Relaxed point defects in ZnMg2Te3 (Cmc21)

Each is one defect in a periodic cell, named by the atoms that it adds and removes. Nearby atoms may have rearranged, and its site needn't be the most stable one. Unless it was free, the lattice is the bulk crystal's, which may come from another functional.

One Te vacancy (Mg16Te23Zn8, charge +2), relaxed in r2SCAN+rVV10:
47
Lattice="0 -7.7433 7.299 0 -7.7433 -7.299 13.4245 0 0" pbc="T T T"
Te 6.727 -5.009 -4.687
Te 0.005 -8.957 -4.641
Te 11.33 -5.136 -4.567
Te 4.569 -9.157 -4.525
Te 8.863 -9.03 -4.508
Mg 11.166 -10.326 -3.673
Mg 8.97 -6.366 -3.725
Zn 6.773 -10.388 -3.649
Mg 2.214 -10.25 -3.583
Zn 12.897 -6.78 -3.409
Mg 5.084 -6.744 -3.415
Mg 2.226 -12.92 -1.173
Te 13.343 -14.347 -1.004
Te 6.713 -10.408 -1.011
Te 6.714 -2.676 -0.972
Te 4.612 -14.182 -0.878
Te 8.856 -14.148 -0.864
Te 11.246 -10.265 -0.897
Te 13.397 -6.543 -0.905
Te 8.838 -6.411 -0.941
Te 2.141 -10.222 -0.807
Te 4.541 -6.381 -0.778
Te 2.131 -2.557 -0.781
Te 11.235 -2.54 -0.82
Mg 11.179 -12.896 -0.061
Zn 6.734 -12.838 -0.042
Mg 4.525 -9.063 0.004
Mg 8.915 -9.03 -0.022
Zn 13.356 -9.026 -0.007
Mg 11.123 -5.178 0.01
Zn 6.756 -5.108 0.005
Mg 4.511 -1.316 -0.001
Mg 8.903 -1.285 0.023
Zn 13.373 -1.28 0.008
Mg 2.199 -5.189 0.083
Te 13.356 -8.959 2.636
Te 6.792 -5.056 2.633
Te 4.619 -9.104 2.777
Te 8.871 -9.093 2.759
Te 11.24 -5.207 2.769
Te 2.161 -5.235 2.932
Mg 4.644 -6.453 3.621
Zn 13.303 -6.526 3.641
Zn 6.775 -10.351 3.716
Mg 11.164 -10.285 3.731
Mg 8.94 -6.478 3.665
Mg 2.221 -9.697 3.869

One Te vacancy (Mg16Te23Zn8, charge -2), loosely relaxed in r2SCAN+rVV10:
47
Lattice="0 -7.7433 7.299 0 -7.7433 -7.299 13.4245 0 0" pbc="T T T"
Te 6.776 -5.119 -4.671
Te 13.422 -8.816 -4.574
Te 2.24 -5.162 -4.633
Te 4.543 -9.122 -4.546
Te 8.906 -9.132 -4.525
Te 11.427 -5.276 -4.361
Mg 2.099 -10.363 -3.727
Zn 6.72 -10.38 -3.691
Mg 11.322 -10.36 -3.669
Mg 4.497 -6.442 -3.712
Mg 9.026 -6.469 -3.645
Zn 0.278 -5.678 -2.624
Te 0.021 -14.326 -0.956
Te 4.511 -14.114 -0.965
Te 6.664 -10.461 -1.021
Te 6.729 -2.685 -1.026
Te 11.236 -10.325 -0.865
Te 1.917 -10.064 -0.938
Te 4.467 -6.399 -0.915
Te 8.898 -6.426 -0.857
Te 2.199 -2.531 -0.879
Te 8.932 -14.226 -0.829
Te 11.376 -2.803 -0.781
Mg 1.833 -5.314 -0.405
Mg 2.172 -12.716 -0.101
Mg 4.366 -9.096 -0.131
Mg 11.641 -5.718 -0.111
Zn 6.72 -12.939 -0.049
Mg 8.911 -9.099 -0.048
Zn 6.686 -5.161 -0.049
Mg 9.047 -1.448 -0.015
Mg 4.507 -1.278 -0.033
Mg 11.28 -12.917 0.117
Zn 12.833 -8.149 0.064
Zn 0.009 -1.328 0.116
Te 2.047 -5.273 2.542
Te 6.719 -5.105 2.626
Te 4.598 -9.077 2.69
Te 13.418 -8.996 2.698
Te 11.285 -5.265 2.73
Te 8.905 -9.116 2.777
Mg 4.41 -6.421 3.513
Zn 6.728 -10.383 3.6
Mg 2.259 -10.306 3.619
Mg 11.247 -10.369 3.727
Zn 13.399 -6.566 3.698
Mg 8.968 -6.459 3.655

One Te vacancy (Mg16Te23Zn8, charge +1, atomic moments summing to 0.4 μB), relaxed in r2SCAN+rVV10:
47
Lattice="0 -7.7433 7.299 0 -7.7433 -7.299 13.4245 0 0" pbc="T T T"
Te 0.094 -8.891 -4.701
Te 6.824 -5.034 -4.662
Te 11.425 -5.077 -4.622
Te 4.56 -9.145 -4.507
Te 8.836 -9.044 -4.539
Zn 6.758 -10.384 -3.651
Mg 11.247 -10.155 -3.685
Mg 9.148 -6.391 -3.723
Mg 2.182 -10.241 -3.577
Mg 5.108 -6.724 -3.423
Zn 12.124 -7.188 -3.168
Mg 2.216 -12.93 -1.215
Te 13.339 -14.359 -1.006
Te 6.732 -10.411 -1.004
Te 6.716 -2.668 -0.981
Te 4.623 -14.174 -0.855
Te 8.873 -14.152 -0.885
Te 11.262 -10.252 -0.903
Te 0.021 -6.53 -0.943
Te 8.876 -6.38 -0.934
Te 11.239 -2.564 -0.852
Te 2.124 -10.234 -0.793
Te 4.562 -6.382 -0.781
Te 2.159 -2.578 -0.804
Mg 11.184 -12.875 -0.058
Zn 6.769 -12.844 -0.017
Mg 4.517 -9.072 -0.024
Mg 8.945 -9.007 -0.04
Zn 13.348 -8.957 0.012
Mg 11.209 -5.205 0.034
Zn 6.782 -5.107 0.002
Mg 4.512 -1.317 0.013
Mg 8.927 -1.293 0.001
Zn 13.38 -1.316 -0.007
Mg 2.199 -5.209 0.1
Te 6.778 -5.056 2.638
Te 8.846 -9.038 2.747
Te 13.335 -8.939 2.655
Te 4.603 -9.123 2.763
Te 11.258 -5.106 2.798
Te 2.182 -5.242 2.963
Mg 4.653 -6.481 3.644
Mg 8.974 -6.418 3.647
Zn 6.775 -10.36 3.697
Mg 11.123 -10.296 3.692
Zn 13.282 -6.507 3.652
Mg 2.198 -9.745 3.843

One Te vacancy (Mg16Te23Zn8, charge -3, atomic moments summing to 0.3 μB), loosely relaxed in r2SCAN+rVV10:
47
Lattice="0 -7.7433 7.299 0 -7.7433 -7.299 13.4245 0 0" pbc="T T T"
Te 6.709 -5.122 -4.667
Te 0.007 -8.845 -4.592
Te 2.133 -5.214 -4.555
Te 4.536 -9.124 -4.538
Te 8.898 -9.126 -4.534
Te 11.29 -5.22 -4.54
Mg 2.108 -10.38 -3.689
Zn 6.715 -10.377 -3.689
Mg 11.332 -10.372 -3.682
Mg 4.429 -6.447 -3.674
Mg 8.987 -6.447 -3.677
Zn 0.011 -5.536 -2.533
Te 6.718 -10.448 -1.015
Te 6.711 -2.67 -1.024
Te 0.008 -14.332 -0.937
Te 4.519 -14.178 -0.91
Te 8.92 -14.157 -0.904
Te 2.04 -10.164 -0.909
Te 11.399 -10.155 -0.895
Te 4.487 -6.41 -0.884
Te 8.928 -6.405 -0.886
Te 2.135 -2.725 -0.813
Te 11.28 -2.704 -0.808
Mg 1.701 -5.696 -0.291
Mg 11.69 -5.646 -0.282
Mg 4.426 -9.092 -0.1
Mg 9.005 -9.083 -0.093
Zn 6.708 -5.178 -0.079
Zn 6.714 -12.93 -0.047
Mg 2.186 -12.788 -0.034
Mg 11.263 -12.789 -0.019
Mg 4.42 -1.37 -0.032
Mg 8.992 -1.354 -0.029
Zn 13.363 -7.914 0.084
Zn 0.004 -1.367 0.1
Te 2.096 -5.281 2.644
Te 6.712 -5.101 2.619
Te 4.556 -9.102 2.734
Te 8.877 -9.103 2.739
Te 0.002 -9.006 2.73
Te 11.33 -5.272 2.662
Zn 6.715 -10.378 3.602
Mg 4.434 -6.439 3.575
Mg 8.992 -6.437 3.579
Mg 2.217 -10.363 3.693
Mg 11.217 -10.362 3.699
Zn 0.003 -6.574 3.721

One Mg vacancy (Mg15Te24Zn8, charge -2), relaxed in r2SCAN+rVV10:
47
Lattice="0 -7.7433 7.299 0 -7.7433 -7.299 13.4245 0 0" pbc="T T T"
Te 0.005 -8.936 -4.651
Te 2.144 -5.222 -4.701
Te 6.693 -5.092 -4.654
Te 4.543 -9.087 -4.531
Te 8.863 -9.099 -4.523
Te 11.284 -5.235 -4.524
Zn 0.122 -6.444 -3.658
Mg 4.384 -6.406 -3.689
Mg 8.923 -6.431 -3.673
Zn 6.68 -10.356 -3.63
Mg 2.2 -10.318 -3.563
Mg 11.238 -10.312 -3.643
Te 6.692 -10.416 -0.976
Te 13.42 -6.535 -0.994
Te 6.686 -2.661 -0.996
Te 0.183 -14.202 -0.948
Te 8.902 -14.122 -0.86
Te 11.288 -10.265 -0.855
Te 4.552 -6.414 -0.882
Te 8.859 -6.393 -0.87
Te 2.152 -2.517 -0.882
Te 11.275 -2.52 -0.877
Te 4.431 -14.042 -0.807
Te 2.135 -10.438 -0.826
Zn 6.637 -12.939 -0.056
Mg 11.338 -12.962 -0.045
Mg 4.376 -9.09 -0.044
Mg 8.925 -9.063 -0.02
Zn 0.127 -9.017 -0.045
Mg 2.212 -5.154 -0.008
Mg 11.22 -5.165 -0.001
Zn 6.684 -5.117 0.005
Mg 8.924 -1.292 -0.027
Mg 4.474 -1.18 -0.047
Zn 0.005 -1.133 -0.043
Te 0.016 -8.942 2.646
Te 6.687 -5.08 2.669
Te 4.538 -9.077 2.772
Te 8.86 -9.095 2.779
Te 2.143 -5.216 2.765
Te 11.276 -5.224 2.786
Mg 2.205 -10.431 3.619
Zn 6.675 -10.381 3.628
Mg 11.237 -10.327 3.62
Mg 8.922 -6.438 3.653
Zn 0.008 -6.53 3.763
Mg 4.461 -6.45 3.759

One Zn vacancy (Mg16Te24Zn7, charge -2), relaxed in r2SCAN+rVV10:
47
Lattice="0 -7.7433 7.299 0 -7.7433 -7.299 13.4245 0 0" pbc="T T T"
Te 13.422 -8.836 -4.629
Te 6.71 -5.082 -4.633
Te 4.54 -9.082 -4.502
Te 8.884 -9.082 -4.501
Te 2.073 -5.263 -4.491
Te 11.35 -5.263 -4.485
Mg 2.103 -10.291 -3.703
Zn 6.713 -10.338 -3.657
Mg 11.319 -10.292 -3.696
Mg 4.407 -6.379 -3.701
Mg 9.012 -6.377 -3.7
Te 13.419 -6.568 -1.111
Te -0.001 -14.296 -0.969
Te 6.712 -10.408 -0.99
Te 6.711 -2.658 -0.998
Te 4.549 -14.138 -0.868
Te 8.873 -14.138 -0.869
Te 2.127 -10.27 -0.885
Te 11.298 -10.275 -0.878
Te 4.542 -6.385 -0.88
Te 8.878 -6.384 -0.879
Te 2.156 -2.546 -0.889
Te 11.266 -2.544 -0.887
Zn 6.712 -12.869 0.009
Mg 4.461 -9.039 -0.035
Mg 8.963 -9.039 -0.034
Zn 0 -8.874 0.04
Mg 2.103 -5.222 -0.026
Mg 11.313 -5.218 -0.024
Zn 6.71 -5.134 -0.022
Mg 4.466 -1.307 0.007
Mg 8.954 -1.307 0.008
Mg 2.201 -12.888 0.094
Mg 11.22 -12.892 0.1
Zn -0.001 -1.29 0.092
Te 0.001 -8.967 2.697
Te 6.711 -5.062 2.651
Te 4.559 -9.07 2.764
Te 8.866 -9.074 2.764
Te 2.148 -5.226 2.779
Te 11.274 -5.226 2.781
Mg 2.233 -10.419 3.601
Zn 6.711 -10.361 3.627
Mg 11.196 -10.418 3.601
Mg 4.485 -6.432 3.645
Mg 8.937 -6.435 3.644
Zn -0.001 -6.521 3.692

One Zn vacancy (Mg16Te24Zn7, charge -1, atomic moments summing to 0.6 μB), relaxed in r2SCAN+rVV10:
47
Lattice="0 -7.7433 7.299 0 -7.7433 -7.299 13.4245 0 0" pbc="T T T"
Te -0.001 -8.801 -4.68
Te 6.705 -5.06 -4.643
Te 4.565 -9.074 -4.515
Te 8.859 -9.074 -4.516
Te 2.062 -5.327 -4.49
Te 11.335 -5.318 -4.508
Mg 4.444 -6.393 -3.679
Mg 8.966 -6.393 -3.679
Zn 6.712 -10.36 -3.649
Mg 2.168 -10.231 -3.65
Mg 11.255 -10.231 -3.647
Te 13.42 -6.581 -1.134
Te 0.005 -14.28 -0.993
Te 6.716 -10.414 -0.991
Te 6.71 -2.667 -1.001
Te 4.555 -14.144 -0.879
Te 8.869 -14.144 -0.883
Te 2.128 -10.277 -0.855
Te 11.304 -10.275 -0.854
Te 4.544 -6.387 -0.87
Te 8.883 -6.385 -0.868
Te 2.15 -2.559 -0.87
Te 11.274 -2.557 -0.868
Zn 6.713 -12.871 0.002
Mg 4.476 -9.041 -0.027
Mg 8.955 -9.041 -0.025
Zn 0.005 -8.883 0.047
Mg 2.107 -5.244 -0.018
Mg 11.318 -5.24 -0.011
Zn 6.712 -5.132 -0.014
Zn -0.001 -1.259 0.003
Mg 4.48 -1.309 -0.005
Mg 8.941 -1.309 -0.007
Mg 2.22 -12.914 0.077
Mg 11.208 -12.919 0.059
Te 0 -8.953 2.697
Te 6.708 -5.075 2.652
Te 4.528 -9.092 2.775
Te 8.894 -9.092 2.776
Te 2.125 -5.165 2.785
Te 11.298 -5.166 2.792
Mg 2.199 -10.429 3.624
Mg 11.225 -10.428 3.624
Zn 6.711 -10.342 3.632
Mg 4.464 -6.427 3.634
Mg 8.953 -6.427 3.631
Zn 0.002 -6.491 3.674

One interstitial Te atom (Mg16Te25Zn8, charge -2), loosely relaxed in r2SCAN+rVV10:
49
Lattice="0 -7.7433 7.299 0 -7.7433 -7.299 13.4245 0 0" pbc="T T T"
Te 6.714 -7.901 -5.412
Te 0.01 -8.969 -4.694
Te 2.226 -5.336 -4.472
Te 11.206 -5.327 -4.474
Te 3.971 -9.466 -4.287
Te 9.467 -9.455 -4.291
Zn 6.717 -10.098 -3.912
Mg 4.674 -6.682 -3.886
Mg 8.757 -6.673 -3.888
Zn 0 -6.556 -3.637
Mg 1.796 -10.642 -3.453
Mg 11.638 -10.642 -3.463
Te 6.715 -10.344 -1.181
Te 6.716 -2.581 -1.082
Te 0.002 -14.378 -0.967
Te 0.001 -6.623 -0.974
Te 4.573 -6.387 -1.047
Te 8.852 -6.386 -1.047
Te 4.559 -14.094 -0.942
Te 8.868 -14.092 -0.944
Te 2.249 -2.528 -0.877
Te 11.182 -2.531 -0.874
Te 2.105 -10.354 -0.714
Te 11.324 -10.354 -0.721
Zn 6.713 -5.062 -0.178
Mg 4.522 -9.013 -0.134
Mg 8.908 -9.014 -0.135
Mg 2.243 -5.194 -0.089
Mg 11.184 -5.196 -0.085
Zn 0.002 -1.397 -0.056
Zn 6.714 -12.743 0.032
Mg 2.223 -13.014 0.055
Mg 11.205 -13.012 0.052
Zn 0.001 -9.045 0.15
Mg 4.572 -1.244 0.282
Mg 8.855 -1.241 0.281
Te 6.711 -4.921 2.5
Te 6.714 -12.352 2.661
Te 4.496 -8.873 2.678
Te 8.933 -8.88 2.677
Te 2.02 -5.395 2.704
Te 11.398 -5.4 2.708
Te 0.005 -9.202 2.774
Mg 2.373 -10.409 3.64
Mg 11.061 -10.404 3.644
Zn 6.713 -9.986 3.591
Mg 8.91 -6.251 3.585
Mg 4.507 -6.246 3.586
Zn 0 -6.771 3.678

One interstitial Te atom (Mg16Te25Zn8, charge -1, atomic moments summing to 0.6 μB), loosely relaxed in r2SCAN+rVV10:
49
Lattice="0 -7.7433 7.299 0 -7.7433 -7.299 13.4245 0 0" pbc="T T T"
Te 6.705 -7.701 -5.349
Te 0.005 -9.015 -4.659
Te 2.197 -5.346 -4.493
Te 11.233 -5.342 -4.488
Te 4.09 -9.478 -4.375
Te 9.339 -9.471 -4.369
Zn 6.714 -10.181 -3.842
Mg 4.609 -6.637 -3.829
Mg 8.816 -6.635 -3.829
Zn 0.002 -6.586 -3.622
Mg 1.88 -10.678 -3.487
Mg 11.549 -10.674 -3.493
Te 6.714 -10.294 -1.156
Te 0.002 -14.373 -0.966
Te 0.002 -6.604 -0.973
Te 4.576 -6.384 -1.018
Te 8.856 -6.379 -1.019
Te 6.715 -2.591 -1.031
Te 4.565 -14.063 -0.948
Te 8.862 -14.062 -0.942
Te 2.233 -2.517 -0.875
Te 11.192 -2.514 -0.868
Te 2.118 -10.336 -0.752
Te 11.317 -10.337 -0.759
Mg 4.502 -9.005 -0.1
Mg 8.931 -9.005 -0.108
Mg 2.239 -5.179 -0.084
Mg 11.191 -5.177 -0.079
Zn 6.714 -5.09 -0.134
Mg 2.212 -12.992 0.038
Mg 11.218 -12.989 0.041
Zn 6.713 -12.695 -0.04
Zn 0.001 -1.374 -0.027
Zn 0.003 -9.026 0.109
Mg 4.556 -1.203 0.187
Mg 8.863 -1.199 0.198
Te 6.714 -4.981 2.53
Te 6.712 -12.359 2.615
Te 0.006 -9.199 2.738
Te 4.497 -8.942 2.703
Te 8.937 -8.946 2.697
Te 2.039 -5.433 2.698
Te 11.385 -5.433 2.705
Mg 4.504 -6.314 3.581
Mg 8.92 -6.319 3.585
Mg 2.329 -10.43 3.651
Mg 11.106 -10.426 3.658
Zn 6.718 -9.972 3.655
Zn 0 -6.781 3.686

Te in place of one Mg atom (Mg15Te25Zn8, charge +2), relaxed in r2SCAN+rVV10:
48
Lattice="0 -7.7433 7.299 0 -7.7433 -7.299 13.4245 0 0" pbc="T T T"
Te 13.412 -8.968 -4.635
Te 6.742 -5.051 -4.631
Te 4.561 -9.116 -4.498
Te 8.852 -9.089 -4.523
Te 11.258 -5.207 -4.517
Te 2.149 -5.238 -4.393
Zn 6.734 -10.394 -3.669
Mg 2.213 -10.327 -3.715
Mg 11.172 -10.326 -3.672
Zn 13.308 -6.556 -3.652
Mg 4.613 -6.497 -3.652
Mg 8.929 -6.465 -3.64
Te 6.726 -10.417 -1.022
Te 0.018 -6.538 -1.014
Te 6.72 -2.667 -0.997
Te 4.749 -14.235 -0.889
Te 8.848 -14.174 -0.907
Te 11.249 -10.27 -0.892
Te 2.135 -10.057 -0.876
Te 4.552 -6.371 -0.885
Te 8.864 -6.385 -0.873
Te 2.146 -2.553 -0.881
Te 11.269 -2.515 -0.883
Te 2.22 -12.906 -0.042
Mg 11.096 -12.864 0.031
Mg 4.619 -8.983 0.029
Mg 8.917 -9.017 -0.012
Mg 2.219 -5.185 0.036
Mg 11.201 -5.166 -0.023
Zn 6.727 -5.109 -0.009
Zn 0.001 -1.364 0.049
Mg 4.497 -1.42 0.043
Mg 8.923 -1.311 0.012
Zn 6.836 -12.787 0.058
Zn 13.275 -8.938 0.051
Te 6.72 -5.075 2.633
Te 13.395 -8.951 2.665
Te 4.583 -9.108 2.786
Te 8.858 -9.091 2.761
Te 2.152 -5.238 2.828
Te 11.26 -5.213 2.76
Mg 11.171 -10.312 3.646
Mg 2.219 -10.216 3.644
Mg 4.527 -6.457 3.559
Mg 8.922 -6.457 3.608
Zn 13.391 -6.484 3.561
Zn 6.744 -10.36 3.672
Te 13.242 -6.654 6.263

Mg in place of one Te atom (Mg17Te23Zn8, charge +4), relaxed in r2SCAN+rVV10:
48
Lattice="0 -7.7433 7.299 0 -7.7433 -7.299 13.4245 0 0" pbc="T T T"
Zn 0.078 -6.362 -4.599
Te 2.26 -5.141 -4.564
Te 4.646 -9.135 -4.534
Te 13.37 -8.952 -4.477
Te 11.177 -5.229 -4.456
Te 9.001 -9.11 -4.437
Mg 8.576 -6.363 -3.956
Mg 11.245 -10.686 -3.708
Zn 6.746 -10.396 -3.593
Mg 2.308 -10.276 -3.614
Mg 4.474 -6.548 -3.64
Mg 11.028 -7.762 -2.795
Te 8.973 -6.49 -1.095
Te 6.739 -10.377 -0.986
Te 0.041 -14.217 -0.888
Te 4.633 -14.139 -0.909
Te 2.27 -10.173 -0.852
Te 11.328 -10.07 -0.907
Te 4.663 -6.423 -0.872
Te 6.823 -2.639 -0.944
Te 8.844 -14.047 -0.757
Te 11.327 -2.467 -0.762
Te 2.163 -2.447 -0.761
Mg 2.373 -12.856 -0.074
Mg 11.19 -12.864 -0.053
Zn 6.648 -12.781 0.013
Zn 6.714 -5.051 -0.012
Mg 4.586 -1.252 -0.009
Mg 8.986 -1.193 0.027
Mg 4.604 -9.016 0.138
Mg 8.866 -9.041 0.107
Zn 0.024 -1.186 0.103
Zn 0.134 -9.553 0.344
Mg 2.746 -4.878 0.267
Mg 10.656 -4.858 0.284
Te 6.463 -12.674 2.628
Te 6.848 -5.051 2.615
Te 8.884 -9.141 2.84
Te 0.036 -9.04 2.837
Te 11.288 -5.515 2.831
Te 4.593 -9.02 2.878
Te 2.168 -5.193 2.893
Mg 4.6 -6.374 3.639
Zn 6.71 -10.303 3.734
Zn 0.118 -6.569 3.738
Mg 2.322 -10.292 3.773
Mg 11.184 -10.298 3.787
Mg 8.861 -6.552 3.789

Mg in place of one Te atom (Mg17Te23Zn8, charge -2), relaxed in r2SCAN+rVV10:
48
Lattice="0 -7.7433 7.299 0 -7.7433 -7.299 13.4245 0 0" pbc="T T T"
Te 13.403 -8.873 -4.655
Te 2.319 -5.112 -4.748
Te 6.746 -5.06 -4.677
Te 4.492 -9.089 -4.59
Te 8.811 -9.048 -4.5
Te 11.434 -5.276 -4.418
Mg 2.125 -10.395 -3.774
Zn 6.644 -10.354 -3.679
Mg 4.508 -6.424 -3.717
Mg 9.009 -6.37 -3.651
Mg 11.201 -10.264 -3.635
Zn 0.662 -6.496 -3.144
Mg 12.747 -7.477 -1.073
Te 4.602 -14.274 -0.988
Te 2.094 -10.35 -1.012
Te 6.654 -10.416 -1.017
Te 6.641 -2.635 -1.046
Te 13.4 -14.305 -0.927
Te 11.318 -10.05 -0.858
Te 4.427 -6.347 -0.948
Te 8.801 -6.326 -0.856
Te 8.936 -14.065 -0.825
Te 1.99 -2.796 -0.845
Te 11.143 -2.57 -0.792
Mg 1.615 -5.715 -0.444
Mg 2.29 -12.945 -0.207
Mg 4.363 -9.029 -0.167
Mg 8.886 -8.993 -0.062
Zn 6.601 -5.117 -0.092
Mg 4.323 -1.438 -0.073
Zn 6.693 -12.889 -0.038
Mg 8.85 -1.255 0.011
Zn 13.35 -1.322 0.008
Mg 11.299 -12.748 0.107
Mg 11.34 -5.278 0.095
Zn 1.277 -8.106 0.676
Te 2.025 -5.271 2.588
Te 6.655 -5.06 2.602
Te 4.463 -9.071 2.671
Te 8.82 -9.062 2.761
Te 13.321 -8.995 2.835
Te 11.212 -5.179 2.912
Mg 4.377 -6.41 3.513
Zn 6.634 -10.326 3.579
Mg 11.1 -10.422 3.716
Mg 2.154 -10.332 3.687
Zn 13.391 -6.511 3.732
Mg 8.87 -6.413 3.674

Mg in place of one Te atom (Mg17Te23Zn8, charge -4), loosely relaxed in r2SCAN+rVV10:
48
Lattice="0 -7.7433 7.299 0 -7.7433 -7.299 13.4245 0 0" pbc="T T T"
Te 0.043 -8.867 -4.694
Te 2.379 -5.097 -4.745
Te 4.548 -9.088 -4.551
Te 6.815 -5.11 -4.568
Te 8.864 -9.088 -4.464
Te 11.397 -5.23 -4.496
Mg 2.151 -10.438 -3.809
Zn 6.685 -10.369 -3.615
Mg 4.506 -6.436 -3.619
Mg 11.304 -10.179 -3.51
Mg 9.14 -6.453 -3.514
Zn 0.512 -6.303 -3.146
Mg 12.096 -7.259 -1.588
Te 2.211 -10.378 -1.037
Te 6.661 -2.711 -0.999
Te 0.009 -14.327 -0.934
Te 4.65 -14.224 -0.939
Te 6.74 -10.361 -0.944
Te 4.187 -6.373 -0.875
Te 11.152 -2.419 -0.851
Te 8.84 -14.153 -0.836
Te 8.944 -6.281 -0.758
Te 2.145 -2.725 -0.847
Te 11.371 -10.248 -0.735
Mg 1.112 -5.747 -0.513
Mg 2.3 -12.953 -0.184
Mg 4.413 -9.021 -0.119
Mg 9.025 -8.97 -0.051
Zn 6.542 -5.321 -0.113
Mg 4.417 -1.376 -0.054
Zn 0.038 -1.363 -0.014
Mg 8.817 -1.298 0.044
Mg 11.211 -12.905 0.05
Zn 6.714 -12.839 0.058
Zn 0.503 -8.32 0.072
Mg 11.697 -5.021 0.169
Te 2.061 -5.323 2.579
Te 4.557 -9.07 2.709
Te 6.657 -5.055 2.655
Te 8.859 -9.062 2.773
Te 13.414 -8.992 2.773
Te 11.233 -5.132 2.98
Zn 6.696 -10.343 3.649
Mg 4.402 -6.409 3.57
Mg 11.193 -10.372 3.669
Mg 2.226 -10.312 3.698
Zn 13.422 -6.525 3.721
Mg 8.878 -6.411 3.668

Mg in place of one Te atom (Mg17Te23Zn8, charge -3, atomic moments summing to 0.3 μB), relaxed in r2SCAN+rVV10:
48
Lattice="0 -7.7433 7.299 0 -7.7433 -7.299 13.4245 0 0" pbc="T T T"
Te 2.419 -5.09 -4.76
Te 0.038 -8.847 -4.653
Te 4.53 -9.106 -4.565
Te 6.798 -5.104 -4.613
Te 8.849 -9.061 -4.466
Te 11.417 -5.244 -4.472
Mg 2.141 -10.444 -3.809
Zn 6.678 -10.367 -3.638
Mg 11.274 -10.212 -3.566
Mg 4.533 -6.456 -3.64
Mg 9.093 -6.404 -3.55
Zn 0.638 -6.31 -3.163
Mg 12.325 -7.264 -1.494
Te 4.648 -14.269 -0.971
Te 2.21 -10.401 -1.039
Te 6.727 -10.39 -0.973
Te 6.65 -2.688 -1.017
Te 13.421 -14.301 -0.929
Te 4.253 -6.377 -0.889
Te 8.895 -14.099 -0.832
Te 11.39 -10.104 -0.78
Te 8.847 -6.275 -0.772
Te 2.056 -2.766 -0.829
Te 11.147 -2.456 -0.805
Mg 1.214 -5.768 -0.461
Mg 2.32 -12.976 -0.199
Mg 4.417 -9.043 -0.127
Zn 6.52 -5.228 -0.097
Mg 4.366 -1.422 -0.061
Zn 6.71 -12.867 0.015
Mg 8.977 -8.964 -0.045
Mg 8.82 -1.261 0.042
Zn 13.418 -1.317 0.012
Mg 11.255 -12.789 0.067
Mg 11.487 -5.108 0.138
Zn 0.683 -8.333 0.237
Te 2.03 -5.326 2.557
Te 6.654 -5.062 2.632
Te 4.533 -9.078 2.701
Te 8.851 -9.073 2.777
Te 13.389 -9.01 2.82
Te 11.232 -5.153 2.957
Mg 4.386 -6.418 3.533
Zn 6.676 -10.353 3.618
Mg 11.166 -10.397 3.71
Mg 2.215 -10.323 3.713
Zn 13.416 -6.534 3.73
Mg 8.876 -6.419 3.668

Zn in place of one Te atom (Mg16Te23Zn9, charge -2), loosely relaxed in r2SCAN+rVV10:
48
Lattice="0 -7.7433 7.299 0 -7.7433 -7.299 13.4245 0 0" pbc="T T T"
Te 0.003 -9.096 -4.818
Te 2.195 -5.197 -4.696
Te 6.755 -5.086 -4.603
Te 8.873 -9.08 -4.528
Te 4.559 -9.04 -4.489
Te 11.375 -5.326 -4.491
Mg 11.225 -10.331 -3.659
Mg 2.189 -10.255 -3.558
Zn 6.713 -10.348 -3.637
Mg 4.45 -6.363 -3.609
Mg 9.011 -6.432 -3.597
Zn 0.191 -6.755 -3.543
Zn 0.413 -6.543 -1.22
Te 6.608 -10.389 -0.976
Te 6.728 -2.659 -0.982
Te 2.282 -2.445 -0.967
Te 0.015 -14.298 -0.947
Te 8.832 -14.248 -0.855
Te 4.549 -14.055 -0.876
Te 11.066 -10.439 -0.889
Te 11.36 -2.794 -0.869
Te 1.861 -9.937 -0.84
Te 9 -6.357 -0.807
Te 4.492 -6.287 -0.813
Mg 2.183 -12.655 -0.151
Mg 4.338 -8.972 -0.072
Zn 12.523 -8.299 -0.096
Zn 0.032 -1.347 -0.143
Zn 6.722 -12.857 0.028
Mg 8.853 -9.024 -0.033
Zn 6.752 -5.16 -0.043
Mg 9.047 -1.439 -0.027
Mg 4.536 -1.207 0.018
Mg 11.175 -13.029 0.058
Mg 11.744 -5.589 0.11
Mg 1.973 -5.016 0.127
Te 13.372 -8.934 2.613
Te 6.751 -5.06 2.649
Te 4.568 -9.083 2.736
Te 8.901 -9.128 2.781
Te 11.288 -5.248 2.844
Te 2.19 -5.181 2.938
Mg 2.171 -10.338 3.541
Zn 6.713 -10.355 3.649
Mg 11.273 -10.415 3.641
Mg 8.948 -6.476 3.65
Mg 4.542 -6.449 3.636
Zn 0.006 -6.557 3.721

Zn in place of one Te atom (Mg16Te23Zn9, charge -4), loosely relaxed in r2SCAN+rVV10:
48
Lattice="0 -7.7433 7.299 0 -7.7433 -7.299 13.4245 0 0" pbc="T T T"
Te 13.344 -9.055 -4.606
Te 6.432 -5.095 -4.634
Te 8.879 -9.12 -4.53
Te 4.606 -8.841 -4.46
Te 11.104 -5.444 -4.327
Mg 3.335 -5.816 -4.12
Mg 2.284 -10.216 -3.764
Zn 6.645 -10.316 -3.692
Mg 8.649 -6.428 -3.696
Mg 11.188 -10.4 -3.586
Zn 0.711 -6.538 -3.569
Te 0.103 -14.308 -1.054
Te 4.672 -14.139 -0.997
Te 6.768 -10.422 -0.996
Te 2.243 -10.313 -0.973
Te 4.503 -6.355 -1.045
Te 6.737 -2.658 -1.018
Te 13.407 -6.643 -0.867
Te 8.797 -6.452 -0.863
Te 11.334 -2.57 -0.882
Te 9.014 -14.104 -0.793
Te 11.344 -10.339 -0.782
Te 2.239 -2.468 -0.78
Mg 4.509 -8.967 -0.094
Mg 8.983 -9.088 0.045
Mg 2.203 -5.167 -0.038
Zn 6.606 -5.155 -0.039
Mg 11.19 -5.231 -0.033
Mg 8.986 -1.313 -0.029
Zn 6.772 -12.886 0.053
Zn 0.154 -9.08 0.124
Zn 0.058 -1.224 0.058
Mg 4.549 -1.218 0.085
Mg 2.346 -12.967 0.258
Mg 11.512 -12.946 0.276
Zn 1.057 -12.364 2.372
Te 6.729 -5.059 2.633
Te 4.665 -9.017 2.699
Te 9.035 -9.18 2.839
Te 0.22 -9.017 2.759
Te 11.153 -5.262 2.764
Te 2.139 -5.173 2.765
Mg 11.482 -10.552 3.598
Zn 6.769 -10.398 3.562
Zn 13.367 -6.556 3.596
Mg 4.485 -6.416 3.552
Mg 2.512 -10.691 3.691
Mg 8.879 -6.521 3.716
